Relaxed structures: amorphous Si57Al30Y13 oxide

A learned potential made each cell by melting and quenching, and DFT then relaxed it at 0 K.

A cell of the glass, with its volume free (Al11O66Si21Y5), relaxed in r2SCAN+rVV10:
103
Lattice="11.3022 0 0 0 11.3022 0 0 0 11.3022" pbc="T T T"
Si 3.739 1.65 0.222
Si 6.218 3.187 0.176
Y 4.034 6.825 0.19
O 3.756 9.227 0.311
O 9.411 10.681 0.307
O 7.824 7.755 0.809
O 10.609 1.493 0.878
O 4.821 2.69 0.854
O 3.413 0.42 1.232
O 2.002 6.903 1.223
O 7.166 3.81 1.328
Al 0.644 7.987 1.44
O 9.81 3.878 1.506
Si 4.115 10.276 1.494
O 5.761 10.491 1.536
O 1.255 4.102 1.624
Al 9.445 0.342 1.833
Al 11.249 2.794 1.853
O 5.292 6.53 1.947
O 10.218 8.589 2.072
Si 8.391 3.324 2.237
Al 8.458 8.237 2.33
O 8.457 1.724 2.371
Al 1.603 5.686 2.46
O 8.255 10.144 2.501
O 1.21 9.267 2.674
Si 6.665 10.153 2.819
O 3.807 9.774 2.982
O 0.334 6.727 3.107
Si 10.964 9.557 3.129
O 10.622 11.109 3.072
O 6.657 8.496 3.172
Si 5.7 7.157 3.326
O 8.683 6.83 3.364
O 0.123 2.345 3.541
O 8.237 4.151 3.632
O 2.775 5.536 3.714
Al 2.478 9.377 3.956
O 6.353 11.038 4.1
Si 8.141 5.639 4.248
O 4.462 7.604 4.243
O 6.488 6.104 4.499
Al 0.316 7.44 4.744
O 10.824 9.066 4.66
Si 3.278 6.606 4.784
Si 0.545 3.087 4.902
O 2.109 7.816 4.891
O 11.176 4.548 4.985
O 1.873 10.597 5.052
O 8.722 0.659 5.173
O 2.141 3.013 5.158
Y 10.73 0.251 5.278
Si 7.176 0.336 5.363
O 8.804 5.563 5.726
O 6.28 1.624 5.75
O 11.182 2.237 6.148
O 3.959 5.915 6.054
Si 10.36 5.33 6.196
Al 5.668 5.694 6.188
O 11.096 6.746 6.222
O 6.521 4.186 6.521
O 7.137 10.485 6.505
Si 2.745 2.61 6.636
Si 2.224 10.821 6.633
O 4.263 3.11 6.707
O 2.867 0.996 6.776
Si 5.815 2.743 6.779
O 0.63 11.014 7.211
O 3.007 9.696 7.408
O 10.341 4.442 7.548
O 6.264 6.442 7.633
Al 0.092 3.053 7.814
O 1.808 3.264 7.762
Si 6.962 10.366 8.089
O 6.314 2.401 8.283
O 7.13 8.817 8.434
O 5.491 10.888 8.54
Si 0.49 0.184 8.807
O 11.013 1.647 8.806
Y 7.401 4.479 8.783
Si 6.34 7.486 8.867
O 7.779 0.16 8.985
O 10.578 10.618 9.435
Al 6.083 1.07 9.466
Y 3.652 10.093 9.465
O 1.864 11.29 9.531
O 4.961 7.777 9.629
O 7.487 6.644 9.751
O 8.994 3.526 9.977
O 9.33 8.488 10.094
O 4.433 0.977 10.215
Y 9.245 1.301 10.263
O 6.009 4.312 10.351
O 0.378 4.051 10.551
Si 10.294 9.623 10.712
O 6.959 1.838 10.841
Si 8.603 7.244 10.824
Al 10.043 4.441 11.035
O 2.971 5.02 10.959
O 9.691 6.108 11.102
O 2.349 2.435 11.251
Si 1.831 3.979 11.271
O 0.33 8.951 11.297

A cell of the glass, with its volume free (Al11O66Si21Y5), relaxed in r2SCAN+rVV10:
103
Lattice="11.2219 0 0 0 11.2219 0 0 0 11.2219" pbc="T T T"
O 8.512 2.844 0.289
O 10.031 7.383 0.325
O 9.573 9.933 0.3
O 6.86 6.634 0.563
O 11.095 0.913 0.739
Al 7.845 10.529 0.716
O 2.689 3.606 0.82
O 6.712 9.291 0.824
O 4.889 1.627 0.904
Al 5.674 7.894 0.887
O 3.592 10.186 0.867
Al 3.226 1.958 1.044
O 0.886 5.339 0.97
O 9.144 5.228 1.49
Al 10.686 6.251 1.46
Si 10.265 10.994 1.469
Si 8.488 3.675 1.68
Si 7.538 5.885 1.757
O 8.699 0.291 1.888
O 7.013 4.334 1.925
Si 1.952 4.561 1.969
O 4.74 7.516 2.247
O 2.565 0.954 2.369
Si 3.297 10.691 2.389
O 3.002 5.6 2.679
O 10.811 10.236 2.746
O 9.081 2.829 2.859
O 2.37 9.583 3.036
O 1.358 3.599 3.098
O 10.933 6.644 3.111
O 7.551 6.727 3.134
O 4.687 10.848 3.221
Al 8.309 1.351 3.297
Si 4.15 6.525 3.351
O 6.661 1.346 3.685
O 5.349 5.642 4.04
Si 5.21 0.859 4.188
O 4.101 1.994 4.398
Y 2.014 2.117 4.445
O 9.302 0.587 4.485
Si 6.816 6.174 4.503
Al 2.43 8.726 4.499
Al 11.059 10.071 4.465
O 3.632 7.49 4.582
Si 11.142 6.955 4.661
O 0.686 8.456 4.71
O 7.795 4.97 4.996
O 1.031 11.208 5.088
O 0.984 5.955 5.412
O 7.564 9.749 5.353
O 9.777 7.115 5.491
O 5.411 0.061 5.611
Si 8.707 10.828 5.59
O 6.675 7.308 5.65
O 3.037 9.797 5.801
O 9.98 9.881 5.931
Y 5.184 8.981 6.053
O 1.35 3.36 6.335
O 10.275 4.584 6.284
Si 8.694 4.672 6.293
Si 1.864 10.743 6.45
Si 0.649 4.849 6.578
Y 8.505 8.156 6.743
O 8.175 0.637 6.848
O 8.253 3.18 6.755
Al 6.333 0.406 7.023
O 2.171 0.93 7.152
O 10.562 1.711 7.15
O 8.182 5.79 7.435
O 1.087 9.713 7.44
Si 9.045 1.961 7.457
O 6.467 10.013 7.644
O 5.67 1.789 7.721
Al 0.968 2.144 7.651
O 5.932 4.401 8.007
O 4.493 8.203 7.961
O 0.991 5.241 8.079
Si 5.241 3.047 8.587
Si 7.044 5.428 8.572
O 8.723 2.117 9.041
O 6.304 6.787 8.977
Si 0.893 9.852 9.037
O 3.76 3.161 9.092
Si 4.636 7.185 9.189
O 0.2 0.027 9.368
O 0.894 2.629 9.369
O 8.584 8.612 9.436
O 3.663 5.997 9.479
O 11.198 8.666 9.63
Y 6.42 9.408 9.637
O 7.909 4.641 9.709
O 2.363 9.789 9.747
Y 2.173 4.531 9.778
O 4.702 11.115 9.902
O 6.267 2.673 9.978
Si 7.894 3.06 10.045
Al 0.715 1.256 10.452
Si 9.822 8.553 10.486
O 7.202 0.201 10.617
O 4.852 8.104 10.551
Si 3.285 10.769 10.618
Al 5.715 1.103 10.755
O 2.452 0.968 10.897

A cell of the glass, with its volume free (Al11O66Si21Y5), relaxed in r2SCAN+rVV10:
103
Lattice="11.0285 0 0 0 11.0285 0 0 0 11.0285" pbc="T T T"
Al 6.863 2.156 0.335
O 7.625 3.835 0.312
Y 3.179 6.449 0.429
Si 1.771 1.536 0.473
O 4.448 4.605 0.509
O 3.219 2.257 0.722
O 1.877 11.024 0.904
O 6.456 8.986 1.034
O 10.797 7.449 1.091
O 0.6 2.379 1.172
Al 2.93 9.718 1.22
O 7.514 6.22 1.298
Si 4.2 3.294 1.422
O 9.834 4.688 1.533
Si 8.249 4.766 1.508
O 1.761 5.111 1.462
O 2.16 8.127 1.531
O 7.826 1.426 1.64
Al 7.359 10.66 1.632
O 5.641 2.56 1.68
Al 0.361 3.98 1.697
Al 6.453 7.449 2.122
Si 0.78 7.809 2.337
O 8.828 9.95 2.283
O 4.069 9.65 2.507
O 5.038 6.58 2.7
O 3.619 3.767 2.924
O 6.182 0.161 2.979
O 7.677 4.18 2.977
O 0.263 9.178 3
Al 6.899 1.908 3.12
Al 2.214 5.06 3.185
O 3.739 1.023 3.443
O 0.914 3.865 3.479
O 1.008 6.683 3.487
O 6.867 8.492 3.507
Si 9.882 9.8 3.457
Si 4.665 10.746 3.481
Al 3.975 2.525 4.182
O 10.232 0.065 4.346
O 8.203 1.743 4.26
Si 8.243 4.849 4.373
O 9.817 4.924 4.373
Al 4.735 6.212 4.386
O 5.758 2.59 4.484
O 3.026 5.841 4.518
O 7.738 6.371 4.466
O 9.316 8.609 4.583
Si 7.752 7.975 4.697
Si 0.018 3.994 4.845
O 4.686 10.172 5.021
Si 9.472 1.316 5.072
O 10.538 2.538 5.292
Al 1.681 6.771 5.317
O 2.512 8.49 5.332
O 5.383 4.962 5.411
O 5.044 7.586 5.496
O 7.753 4.007 5.648
O 3.233 2.733 5.678
Si 6.18 3.622 5.721
Si 4.027 8.876 5.718
O 0.813 4.925 5.883
O 0.363 7.561 6.219
O 7.714 8.23 6.318
Al 9.756 8.169 6.433
O 9.035 0.786 6.55
Si 2.824 2.604 7.196
O 6.008 3.019 7.2
O 2.437 6.589 7.189
O 10.383 9.622 7.267
O 1.44 1.789 7.362
O 4.028 8.979 7.362
O 9.514 6.818 7.612
Y 5.889 7.603 7.611
Y 1.645 8.739 7.602
O 2.665 4.113 7.796
Si 9.569 10.936 7.784
Y 0.408 5.388 8.058
O 3.909 1.892 8.172
Si 3.233 5.577 8.204
O 6.1 0.572 8.284
O 4.825 5.759 8.335
Si 5.487 2.059 8.391
Si 0.524 2.001 8.718
O 10.907 3.462 8.684
O 8.326 10.393 8.655
O 10.478 0.787 8.759
O 7.369 6.457 9.005
Si 8.897 6.886 9.101
Si 6.905 10.668 9.306
O 6.174 9.181 9.401
O 2.407 5.82 9.575
O 0.84 8.061 9.587
O 5.973 2.711 9.81
O 1.554 1.675 9.904
O 10.118 6.049 9.92
O 9.211 8.226 10.013
Y 6.136 5.086 10.221
Si 10.656 7.575 10.526
O 6.885 0.277 10.806
O 5.252 7.098 10.768
Si 5.423 8.704 10.812
O 3.941 9.298 10.859

A cell of the glass, with its volume free (Al11O66Si21Y5), relaxed in r2SCAN+rVV10:
103
Lattice="11.0863 0 0 0 11.0863 0 0 0 11.0863" pbc="T T T"
Al 2.372 7.146 0.022
O 3.278 8.644 0.009
O 8.978 9.104 0.019
O 3.92 2.917 0.103
Si 8.406 2.448 0.319
Al 2.67 4.09 0.267
O 3.064 0.06 0.353
Al 9.474 5.534 0.426
Si 6.565 6.417 0.524
O 9.206 3.824 0.676
Y 5.108 1.063 1.047
O 9.226 1.239 1.025
O 6.922 2.483 1.06
O 6.16 4.938 1.066
O 8.2 6.608 1.101
O 5.542 7.396 1.267
O 10.892 5.56 1.535
Al 8.907 8.27 1.51
O 1.008 1.354 1.709
Si 2.129 0.258 1.751
O 2.119 7.027 1.796
Si 6.376 3.72 2.045
O 2.431 4.013 2.006
Y 0.107 3.231 2.207
O 10.625 8.074 2.229
Si 0.58 6.768 2.309
O 1.74 9.86 2.261
O 5.384 10.087 2.281
Y 4.073 8.309 2.37
O 4.949 3.01 2.477
Si 9.073 0.711 2.57
O 3.363 0.769 2.741
O 7.773 8.769 2.662
O 7.507 0.279 2.804
O 10.031 10.583 2.848
Si 3.607 3.781 3.112
Si 6.786 9.919 3.135
Al 0.234 9.523 3.158
O 7.335 3.919 3.262
O 9.42 2.075 3.414
O 4.157 5.188 3.63
O 0.744 6.592 3.896
O 0.694 4.017 4.086
O 3.145 2.792 4.306
Si 3.27 1.179 4.363
Al 8.125 2.846 4.379
O 4.634 7.617 4.709
O 6.413 9.55 4.687
O 0.712 9.363 4.793
Si 0.96 5.346 4.918
O 1.971 0.539 5.043
O 4.633 0.669 5.035
O 7.129 1.615 5.088
Al 4.044 5.989 5.146
O 8.648 3.973 5.566
Si 5.889 8.316 5.63
O 2.388 5.641 5.72
Si 1.344 10.349 5.891
Si 5.839 1.3 5.958
O 10.969 5.449 6.122
O 6.917 7.246 6.192
O 5.206 2.775 6.348
O 2.627 9.641 6.627
O 4.771 5.389 6.65
O 5.13 8.96 6.946
O 0.33 10.802 7.034
Si 8.463 3.607 7.089
O 6.029 0.463 7.31
Si 5.434 4.039 7.274
O 8.801 2.086 7.354
O 7.011 4.245 7.634
Si 10.995 4.906 7.612
Si 3.681 9.003 7.635
O 0.978 3.721 7.931
O 9.443 4.622 7.991
Y 2.919 5.551 8.175
Y 7.694 6.644 8.178
O 3.201 7.615 8.263
O 0.635 6.062 8.513
O 10.66 8.415 8.489
O 4.523 3.884 8.615
O 7.944 8.609 8.609
Al 0.004 10.105 8.582
Al 9.313 1.379 8.83
O 2.543 1.95 8.921
Al 5.722 10.97 8.894
O 4.012 10.043 8.98
O 9.43 10.717 9.097
O 10.964 1.667 9.221
Si 1.126 2.63 9.227
Si 10.926 7.195 9.449
Al 4.079 2.437 9.538
O 1.426 10.113 9.623
Si 8.293 9.649 9.753
O 5.16 1.164 9.904
O 8.198 2.188 9.876
O 9.629 6.338 9.957
O 6.618 6.377 10.02
O 6.913 10.451 10.046
Si 2.858 9.98 10.258
O 2.943 5.618 10.491
O 1.17 3.511 10.617
O 0.755 7.489 10.704

A cell of the glass, with its volume free (Al11O66Si21Y5), relaxed in r2SCAN+rVV10:
103
Lattice="11.5129 0 0 0 11.5129 0 0 0 11.5129" pbc="T T T"
O 5.91 0.858 0.03
Si 2.698 9.716 0.02
O 3.325 11.165 0.125
O 6.374 9.363 0.369
Si 2.648 3.562 0.499
O 1.369 6.6 0.522
Al 6.895 11.068 0.455
O 1.05 3.353 0.649
O 5.551 4.562 0.617
Si 6.925 5.357 0.597
O 9.933 3.176 0.66
O 3.657 2.346 0.926
O 6.89 6.974 1.177
O 2.456 9.071 1.43
O 2.982 4.616 1.708
Al 1.693 5.8 1.974
O 7.667 4.865 2.06
Al 6.183 9.124 2.099
Y 8.759 2.887 2.325
O 6.773 10.841 2.339
Y 5.017 3.784 2.461
Al 7.901 6.601 2.599
O 6.652 2.278 2.706
O 0.297 5.171 2.756
Al 2.885 8.682 3.013
O 9.542 6.543 3.09
O 2.561 6.873 3.087
O 4.716 8.816 3.07
Al 6.905 0.702 3.447
O 7.117 8.044 3.44
O 5.104 5.976 3.612
O 8.742 0.903 3.725
Si 10.546 5.423 3.667
O 9.755 3.992 3.981
O 1.822 9.52 4.067
O 10.855 10.675 4.133
Si 3.545 6.132 4.218
Al 5.347 7.712 4.358
O 2.996 4.703 4.618
Si 9.462 11.277 4.683
O 6.025 0.779 4.943
Si 0.56 9.89 4.939
O 8.347 10.16 4.954
Al 7.797 8.564 5.069
O 11.151 5.773 5.187
O 3.787 7.408 5.168
O 11.357 8.516 5.519
O 8.693 7.228 5.606
O 1.428 2.084 5.702
O 6.216 8.253 5.831
O 9.785 0.481 6.143
O 5.601 3.182 6.116
Y 9.576 3.377 6.13
O 0.986 10.9 6.13
Si 11.311 7.065 6.206
Si 6.14 1.645 6.276
Y 1.745 4.132 6.252
Si 1.499 0.812 6.682
O 7.743 1.798 6.673
O 8.506 4.908 6.829
O 1.29 6.71 6.836
O 5.32 5.753 6.863
Si 8.745 6.477 7.051
O 3.02 0.605 7.209
Si 5.107 4.237 7.292
Al 5.999 7.279 7.322
Si 8.85 0.839 7.442
O 11.391 3.666 7.42
O 10.295 6.829 7.458
O 5.535 0.913 7.571
O 3.46 3.865 7.6
O 0.664 1.178 8.048
O 7.599 7.052 8.02
O 3.08 8.204 8.069
O 9.676 2.032 8.163
Si 1.62 7.554 8.216
Si 4.17 0.477 8.302
O 0.575 8.786 8.381
Si 11.246 2.416 8.467
O 8.389 11.239 8.453
O 5.58 3.824 8.779
O 5.467 8.104 8.799
O 4.309 10.488 8.831
Si 4.098 8.912 9.109
Al 3.98 3.348 9.301
O 1.443 6.509 9.424
O 3.937 1.539 9.574
O 10.566 10.504 9.749
O 8.492 9.006 9.787
Si 0.075 9.267 9.873
Si 8.943 10.515 9.865
O 11.411 2.73 9.995
Y 7.085 7.684 10.381
O 2.979 4.002 10.506
O 11.061 7.893 10.6
O 3.678 8.71 10.64
O 7.658 5.583 10.735
Si 0.456 6.534 10.746
O 1.346 9.839 10.653
O 11.072 5.184 10.808
O 8.435 11.275 11.182
Si 11.192 3.64 11.319
Al 4.245 1.04 11.386
